Relaxed surfaces of Rb2BeSiSe2Te2 (C2/c)

Miller indices refer to the conventional cell with roughly a = 11.0 Å, b = 11.0 Å, c = 16.7 Å, beta = 99.5°. A slab's termination, or an adsorbate's site, needn't be the most stable one. Unless it was free, the lattice is the bulk crystal's, which may come from another functional.

A (001) slab (4 Be, 8 Rb, 8 Se, 4 Si and 8 Te atoms), relaxed in r2SCAN+rVV10:
32
Lattice="7.8118 0 0 0.0575 7.8116 0 0 0 29.6846" pbc="T T F"
Te 3.104 0.114 7.897
Te 6.88 0.264 8.099
Rb 3.099 4.021 8.709
Rb 6.928 4.164 8.744
Si 1.159 0.041 9.44
Be 4.966 7.809 9.64
Se 4.934 1.94 10.829
Se 1.135 1.964 10.809
Se 1.183 5.997 10.767
Se 4.984 5.961 10.787
Be 3.134 5.988 11.9
Si 3.076 1.938 12.127
Rb 6.877 0.002 12.997
Rb 6.751 4.026 12.955
Te 2.843 4.031 13.471
Te 3.033 7.787 13.649
Te 6.914 2.087 16.036
Te 7.104 5.843 16.214
Rb 3.012 2.061 16.688
Rb 3.197 5.848 16.73
Si 6.814 0.125 17.557
Be 6.813 3.887 17.784
Se 0.943 0.099 18.875
Se 4.956 0.122 18.856
Se 0.952 3.877 18.918
Se 4.963 3.913 18.897
Be 4.981 2.065 20.045
Si 0.919 2.021 20.244
Rb 3.019 5.71 20.94
Rb 6.848 5.854 20.975
Te 3.01 1.799 21.585
Te 6.786 1.948 21.787

A (11-1) slab (8 Be, 16 Rb, 16 Se, 8 Si and 16 Te atoms), relaxed in r2SCAN+rVV10:
64
Lattice="7.8118 0 0 -2.0203 17.1523 0 0 0 30.1745" pbc="T T F"
Rb 2.076 1.038 7.736
Te 5.979 0.411 7.935
Se -0.112 3.51 9.154
Se 3.92 3.471 9.193
Rb 0.002 9.504 9.516
Si 5.777 2.232 9.574
Rb 3.803 9.652 9.602
Te 1.972 6.567 10.01
Se 1.854 12.291 10.023
Te 5.715 6.768 10.084
Se 5.887 12.274 10.165
Be 0.023 13.28 10.21
Si -0.123 5.325 10.58
Be 3.918 5.106 10.689
Rb 3.776 15.135 10.654
Te -0.132 15.632 10.701
Rb 1.961 2.06 11.692
Te 5.893 1.418 11.965
Be 1.856 11.961 12.208
Si 5.905 11.772 12.397
Se -0.101 4.721 12.774
Se 3.913 4.68 12.816
Be 5.77 3.624 13.108
Te 0.058 10.393 13.064
Te 3.802 10.615 13.101
Si 0.017 14.965 13.12
Se 1.894 13.761 13.53
Se 5.882 13.739 13.628
Rb 1.986 7.257 13.718
Rb 5.772 7.359 13.845
Te -0.214 16.914 14.636
Rb 3.714 16.421 14.816
Rb 2.135 3.35 15.358
Te 6.063 2.856 15.539
Rb 0.077 12.411 16.33
Se -0.033 6.032 16.547
Rb 3.863 12.514 16.456
Se 3.955 6.01 16.645
Si 5.832 4.806 17.055
Te 2.047 9.155 17.073
Te 5.791 9.377 17.111
Be 0.079 16.146 17.066
Se 5.95 15.049 17.401
Se 1.936 15.091 17.359
Si -0.056 7.999 17.778
Be 3.993 7.809 17.967
Te 1.976 1.2 18.21
Rb 5.908 0.558 18.482
Te 5.981 4.138 19.474
Rb 2.073 4.635 19.521
Be 1.931 14.665 19.485
Si 5.972 14.446 19.594
Be 5.826 6.49 19.964
Se -0.038 7.497 20.01
Te 0.134 13.003 20.09
Se 3.995 7.48 20.151
Te 3.877 13.204 20.165
Si 2.092 0.386 20.601
Rb 2.046 10.118 20.572
Rb 5.847 10.267 20.658
Se -1.851 16.26 21.021
Se 1.929 16.3 20.981
Te 1.89 2.207 22.239
Rb 5.793 1.581 22.439

A (021) slab (8 Be, 16 Rb, 16 Se, 8 Si and 16 Te atoms), relaxed in r2SCAN+rVV10:
64
Lattice="11.0882 0 0 2.6164 17.0715 0 0 0 27.5804" pbc="T T F"
Se 3.149 14.965 7.928
Te 1.962 3.793 8.338
Rb 2.758 0.341 8.684
Be 4.229 13.609 9.096
Se 5.023 5.736 9.386
Te 3.464 11.351 9.457
Be 13.273 15.202 9.76
Rb 2.515 7.869 9.912
Rb 9.288 11.513 9.966
Te 7.798 8.258 10.059
Si 3.479 4.192 10.214
Se 5.916 14.172 10.399
Se 11.675 13.931 10.508
Rb 10.227 3.203 10.669
Te 4.837 2.235 11.085
Si 6.313 6.607 11.111
Si 1.997 12.279 11.242
Te 3.008 16.703 11.513
Rb 8.635 15.923 11.576
Se 2.16 5.009 11.922
Se 7.565 4.944 12.048
Si 4.612 14.866 12.151
Te 11.826 10.419 12.326
Rb 6.222 10.894 12.262
Rb 10.299 7.023 12.501
Be 6.108 3.483 12.88
Te 4.814 7.622 12.875
Se 3.342 13.094 12.984
Se 8.884 12.967 13.057
Te 7.722 1.541 13.464
Be 3.551 5.6 13.574
Rb 2.14 2.066 13.662
Rb 11.565 15.005 13.918
Be 10.154 11.472 14.007
Te 5.983 15.531 14.117
Se 4.821 4.105 14.523
Se 10.363 3.978 14.597
Te 8.89 9.45 14.705
Be 7.597 13.588 14.7
Rb 3.406 10.048 15.08
Rb 7.483 6.178 15.318
Te 1.878 6.653 15.255
Si 9.092 2.205 15.43
Se 6.14 12.128 15.532
Se 11.544 12.063 15.658
Rb 5.069 1.149 16.004
Te 10.696 0.369 16.067
Si 11.708 4.792 16.339
Si 7.391 10.464 16.469
Te 8.868 14.837 16.495
Rb 3.477 13.868 16.912
Se 2.029 3.14 17.072
Se 7.788 2.899 17.181
Si 10.225 12.879 17.366
Te 5.907 8.813 17.522
Rb 4.416 5.559 17.615
Rb 11.189 9.203 17.668
Be 0.432 1.87 17.82
Te 10.241 5.72 18.124
Se 8.681 11.335 18.195
Be 9.475 3.463 18.485
Rb 10.946 16.73 18.896
Te 11.742 13.278 19.242
Se 10.556 2.107 19.653

A (100) slab (8 Be, 16 Rb, 16 Se, 8 Si and 16 Te atoms), relaxed in r2SCAN+rVV10:
64
Lattice="11.0068 0 0 0 16.4232 0 0 0 27.5388" pbc="T T F"
Te 6.52 3.316 8.01
Te 4.487 11.527 8.01
Se 3.299 5.545 8.42
Se 7.707 13.757 8.42
Rb 5.565 8.096 8.632
Rb 5.442 16.308 8.632
Si 4.72 4.099 9.444
Si 6.287 12.31 9.444
Be 2.272 6.129 10.211
Be 8.735 14.341 10.211
Rb 9.298 2.913 10.454
Rb 1.709 11.125 10.454
Te 3.37 2.339 10.648
Te 7.637 10.551 10.648
Se 0.596 5.228 11.078
Se 5.993 5.232 11.097
Se 5.014 13.444 11.097
Se 10.411 13.44 11.078
Rb 8.814 7.206 11.577
Te 3.223 7.973 11.552
Rb 2.193 15.417 11.577
Te 7.784 16.184 11.552
Be 1.95 3.819 12.103
Be 9.057 12.03 12.103
Si 4.605 6.21 12.68
Si 6.402 14.422 12.68
Te 0.708 1.947 13.242
Te 10.299 10.158 13.242
Rb 6.075 2.456 13.311
Rb 4.932 10.668 13.311
Se 3.283 4.699 13.73
Se 7.724 12.91 13.73
Se 8.787 4.501 13.809
Se 2.22 12.713 13.809
Rb 0.572 6.744 14.227
Rb 10.435 14.955 14.227
Te 6.211 7.253 14.296
Te 4.796 15.465 14.296
Si 10.108 2.99 14.859
Si 0.899 11.201 14.859
Be 7.453 5.381 15.436
Be 3.554 13.593 15.436
Te 8.726 1.227 15.987
Rb 3.31 1.994 15.962
Te 2.281 9.439 15.987
Rb 7.697 10.206 15.962
Se 0.489 3.968 16.442
Se 10.518 12.179 16.442
Se 6.1 3.972 16.461
Se 4.907 12.184 16.461
Te 8.873 6.861 16.89
Te 2.134 15.072 16.89
Rb 3.795 6.287 17.085
Rb 7.212 14.498 17.085
Be 7.776 3.071 17.328
Be 3.231 11.282 17.328
Si 10.223 5.101 18.095
Si 0.784 13.313 18.095
Rb 0.062 1.103 18.907
Rb 10.945 9.315 18.907
Se 8.803 3.655 19.119
Se 2.204 11.866 19.119
Te 1.017 5.884 19.529
Te 9.99 14.096 19.529

A (11-2) slab (8 Be, 16 Rb, 16 Se, 8 Si and 16 Te atoms), relaxed in r2SCAN+rVV10:
64
Lattice="7.8118 0 0 -1.9628 21.096 0 0 0 28.4667" pbc="T T F"
Te -0.025 19.383 8.037
Rb 3.868 18.767 8.413
Be 0.104 17.017 8.453
Se 1.924 15.994 8.647
Se 5.979 16.023 8.777
Rb 0.076 13.196 9.202
Rb 3.873 13.363 9.219
Rb 2.149 4.636 10.544
Si 0.086 19.632 10.537
Te 2.034 10.663 10.735
Te 5.778 10.881 10.733
Be 1.927 16.494 10.809
Te 6.057 4.213 10.971
Se -0.056 7.506 11.036
Si 5.981 16.379 11.044
Se 3.973 7.486 11.08
Te 1.804 0.898 11.213
Se 1.966 18.66 11.372
Se 5.95 18.663 11.456
Rb 5.717 0.687 11.638
Si -0.061 9.704 11.717
Si 5.827 6.485 11.903
Be 3.976 9.536 11.899
Te 3.877 15.55 12.113
Te 0.133 15.343 12.168
Be 2.092 1.006 13.773
Rb 2.012 7.001 13.935
Rb 2.048 12.618 13.93
Te 1.979 3.451 14.047
Se -0.036 9.944 13.981
Se 3.977 9.918 14.034
Rb 5.835 12.761 13.991
Se 3.95 0.124 14.433
Te 5.948 6.592 14.42
Se 0.151 0.099 14.486
Rb 5.915 3.042 14.532
Rb 0.129 18.377 14.475
Rb 3.916 18.52 14.537
Be 5.835 9.037 14.693
Te 5.831 15.796 16.298
Te 2.086 15.589 16.354
Be 3.951 0.507 16.567
Si 2.1 3.558 16.563
Si 0.176 0.339 16.749
Rb 2.21 9.355 16.829
Se 0.014 12.476 17.01
Se 3.998 12.479 17.095
Te 6.123 9.145 17.254
Se 0.171 2.537 17.431
Se 3.954 2.557 17.387
Si -0.017 14.759 17.423
Te 1.87 5.829 17.495
Be 4.037 14.645 17.658
Te 0.186 20.258 17.733
Te 3.93 20.476 17.731
Rb 5.778 5.406 17.922
Si 5.878 11.507 17.93
Rb 2.091 17.775 19.248
Rb 5.888 17.943 19.264
Se -0.015 15.115 19.69
Se 4.04 15.145 19.819
Be 5.86 14.122 20.014
Rb 2.096 12.372 20.053
Te 5.989 11.756 20.429

A (10-1) slab (12 Be, 24 Rb, 24 Se, 12 Si and 24 Te atoms), relaxed in r2SCAN+rVV10:
96
Lattice="11.0068 0 0 0 18.1036 0 0 0 30.5457" pbc="T T F"
Se 3.637 4.491 7.978
Se 1.866 13.543 7.978
Te 3.4 8.223 8.91
Te 2.104 17.275 8.91
Rb 1.116 2.533 9.032
Be 2.464 5.999 9.001
Rb 4.387 11.584 9.032
Be 3.039 15.051 9.001
Te 6.67 2.294 9.293
Rb 8.794 7.789 9.276
Te 9.841 11.346 9.293
Rb 7.716 16.841 9.276
Si 4.91 3.93 9.77
Si 0.593 12.982 9.77
Se 0.694 5.747 10.146
Se 4.809 14.799 10.146
Se 6.16 5.806 10.444
Se 10.35 14.858 10.444
Si 4.703 7.565 10.93
Si 0.801 16.617 10.93
Te 10.246 0.378 11.537
Rb 9.14 3.921 11.516
Te 6.264 9.429 11.537
Rb 7.371 12.972 11.516
Rb 0.607 9.021 11.638
Rb 4.897 18.073 11.638
Te 3.454 3.326 11.746
Te 2.049 12.378 11.746
Be 2.01 5.367 11.915
Be 3.493 14.419 11.915
Se 3.323 7.041 12.66
Se 2.18 16.093 12.66
Se 8.89 7.077 12.866
Se 7.62 16.129 12.866
Be 7.516 8.708 13.625
Be 8.994 17.76 13.625
Te 7.615 1.726 13.936
Rb 6.132 5.104 13.889
Te 8.895 10.778 13.936
Rb 10.379 14.156 13.889
Te 0.818 4.704 14.021
Te 4.686 13.756 14.021
Rb 1.984 1.09 14.246
Rb 3.52 10.142 14.246
Si 10.193 6.505 14.629
Si 6.317 15.557 14.629
Se 0.584 8.275 15.273
Se 6.187 8.275 15.273
Se 4.92 17.326 15.273
Se 10.323 17.326 15.273
Si 6.317 0.992 15.917
Si 10.193 10.044 15.917
Rb 3.52 6.407 16.3
Rb 1.984 15.459 16.3
Te 4.686 2.793 16.525
Te 0.818 11.845 16.525
Te 8.895 5.771 16.609
Te 7.615 14.823 16.609
Rb 10.379 2.393 16.657
Rb 6.132 11.445 16.657
Be 7.516 7.841 16.921
Be 8.994 16.893 16.921
Se 7.62 0.42 17.679
Se 8.89 9.472 17.679
Se 2.18 0.456 17.885
Se 3.323 9.508 17.885
Be 3.493 2.13 18.631
Be 2.01 11.182 18.631
Te 2.049 4.171 18.799
Te 3.454 13.223 18.799
Rb 0.607 7.528 18.907
Rb 4.897 16.58 18.907
Rb 7.371 3.577 19.029
Te 6.264 7.12 19.009
Rb 9.14 12.628 19.029
Te 10.246 16.171 19.009
Si 4.703 8.984 19.616
Si 0.801 18.036 19.616
Se 10.35 1.691 20.102
Se 6.16 10.743 20.102
Se 4.809 1.75 20.4
Se 0.694 10.802 20.4
Si 0.593 3.567 20.776
Si 4.91 12.619 20.776
Te 9.841 5.203 21.252
Rb 8.794 8.76 21.269
Te 6.67 14.255 21.252
Rb 7.716 17.811 21.269
Be 3.039 1.498 21.545
Rb 4.387 4.965 21.513
Be 2.464 10.55 21.545
Rb 1.116 14.016 21.513
Te 3.4 8.326 21.635
Te 2.104 17.378 21.635
Se 1.866 3.006 22.568
Se 3.637 12.058 22.568

A (11-3) slab (12 Be, 24 Rb, 24 Se, 12 Si and 24 Te atoms), relaxed in r2SCAN+rVV10:
96
Lattice="7.8118 0 0 -1.9053 26.7941 0 0 0 34.133" pbc="T T F"
Te -0.04 18.836 7.923
Rb 3.85 18.266 8.399
Be 0.088 16.616 8.843
Se 1.909 15.662 9.25
Se 5.964 15.727 9.377
Si 0.074 19.619 10.309
Rb 0.068 13.033 10.368
Rb 3.863 13.223 10.386
Te -0.109 22.086 10.4
Rb 3.795 21.71 10.95
Be 1.914 16.607 11.257
Se 1.948 18.845 11.341
Se 5.948 18.883 11.43
Si 5.969 16.556 11.515
Te 5.778 11.199 12.406
Te 0.055 25.219 12.447
Te 2.034 10.992 12.456
Te 3.865 16.011 12.742
Te 0.122 15.794 12.827
Be 0.156 22.761 12.841
Rb 3.967 24.874 13.167
Se -0.056 7.968 13.407
Rb 2.15 5.037 13.541
Se 3.972 7.951 13.45
Si -0.06 10.258 13.615
Se 2.006 22.053 13.736
Be 3.974 10.126 13.822
Se 6.024 22.038 13.781
Te 6.059 4.736 14.042
Si 5.826 7.152 14.472
Rb 0.135 19.236 14.493
Rb 3.921 19.397 14.592
Si 0.15 25.898 14.843
Te 1.799 1.561 15.017
Rb 2.048 13.595 15.207
Rb 5.835 13.75 15.207
Rb 5.715 1.469 15.487
Be 1.994 22.91 15.726
Se -0.036 10.98 15.77
Se 3.978 10.961 15.817
Si 6.046 22.791 15.925
Se 2.006 25.142 15.927
Se -1.776 25.121 15.973
Rb 2.013 8.087 16.347
Be 5.834 10.248 16.666
Te 5.946 7.799 16.905
Te 5.829 17.304 16.915
Te 2.067 17.073 16.969
Te 1.98 4.663 17.228
Te 0.192 21.952 17.218
Te 3.955 22.183 17.164
Be 2.093 2.214 17.467
Rb 5.913 4.375 17.786
Se -0.014 14.135 18.16
Se 4.016 14.114 18.207
Si -0.025 16.465 18.208
Se 3.949 1.501 18.316
Se 0.151 1.482 18.363
Be 4.028 16.346 18.407
Rb 2.211 10.993 18.646
Rb 0.186 25.506 18.926
Rb 3.974 25.661 18.926
Te 6.128 10.901 19.116
Si 5.872 13.358 19.29
Rb 2.1 19.859 19.541
Rb 5.886 20.02 19.64
Si 2.101 5.309 19.661
Te 1.868 7.726 20.091
Be 3.953 2.335 20.311
Se -0.003 17.218 20.353
Se 4.015 17.202 20.397
Si 0.175 2.204 20.518
Rb 5.777 7.425 20.592
Se 0.171 4.494 20.726
Se 3.955 4.51 20.683
Rb 2.054 14.382 20.966
Be 5.865 16.494 21.292
Te 5.899 23.462 21.306
Te 2.156 23.245 21.392
Te 2.149 1.263 21.727
Te 5.893 1.47 21.677
Te 5.966 14.037 21.686
Si 0.053 22.7 22.618
Se 0.074 20.373 22.703
Se 4.074 20.41 22.792
Be 4.108 22.649 22.876
Rb 2.227 17.545 23.183
Te 6.13 17.17 23.733
Rb 2.159 26.033 23.747
Si 5.947 19.637 23.824
Rb -1.858 26.223 23.765
Se 0.058 23.529 24.756
Se 4.113 23.593 24.883
Be 5.933 22.64 25.29
Rb 2.172 20.99 25.734
Te 6.062 20.42 26.21

A (110) slab (8 Be, 16 Rb, 16 Se, 8 Si and 16 Te atoms), relaxed in r2SCAN+rVV10:
64
Lattice="7.8118 0 0 -2.0778 16.2912 0 0 0 30.3983" pbc="T T F"
Se 5.854 12.514 7.936
Se 1.843 12.6 7.857
Te 6.024 2.226 8.339
Be -0.001 13.304 8.439
Rb 2.165 2.135 8.526
Rb 5.765 6.72 9.624
Be 1.828 11.374 9.606
Rb 3.749 14.789 9.593
Rb 1.959 6.714 9.655
Te 0.024 9.584 9.695
Si 5.87 11.116 9.668
Te 3.772 9.775 9.837
Te -0.175 15.243 10.042
Si 5.792 2.897 10.681
Se 3.887 4.155 10.943
Se -0.08 4.226 10.982
Se 5.842 12.247 11.74
Se 1.851 12.316 11.686
Si -0.032 13.547 11.876
Te 5.88 1.089 12.393
Rb 1.954 1.668 12.571
Be 3.906 4.97 13.08
Si -0.125 5.201 13.124
Te 1.963 6.578 13.226
Te 5.717 6.716 13.289
Rb 0.021 9.826 13.472
Rb 3.806 9.896 13.585
Rb 3.67 14.107 13.945
Te -0.253 14.619 14.133
Be 5.751 2.481 14.497
Se -0.112 3.601 14.715
Se 3.895 3.557 14.702
Se 1.896 11.745 15.697
Se 5.904 11.701 15.683
Be 0.041 12.821 15.902
Te 6.044 0.684 16.265
Rb 2.122 1.195 16.454
Rb 1.985 5.407 16.814
Rb 5.771 5.476 16.926
Te 0.075 8.587 17.109
Te 3.828 8.724 17.172
Si 5.916 10.101 17.274
Be 1.886 10.333 17.318
Rb 3.837 13.634 17.827
Te -0.088 14.213 18.005
Si 5.823 1.755 18.523
Se 3.94 2.986 18.713
Se -0.05 3.056 18.658
Se 5.872 11.076 19.416
Se 1.905 11.147 19.455
Si 0 12.406 19.718
Te 5.967 0.059 20.356
Te 2.02 5.528 20.561
Si -0.078 4.186 20.73
Te 5.768 5.718 20.703
Rb 3.833 8.588 20.743
Rb 2.042 0.513 20.805
Be 3.963 3.929 20.792
Rb 0.027 8.582 20.774
Rb 3.627 13.167 21.872
Be 5.793 1.998 21.959
Te -0.232 13.076 22.06
Se 3.949 2.703 22.541
Se -0.062 2.788 22.462
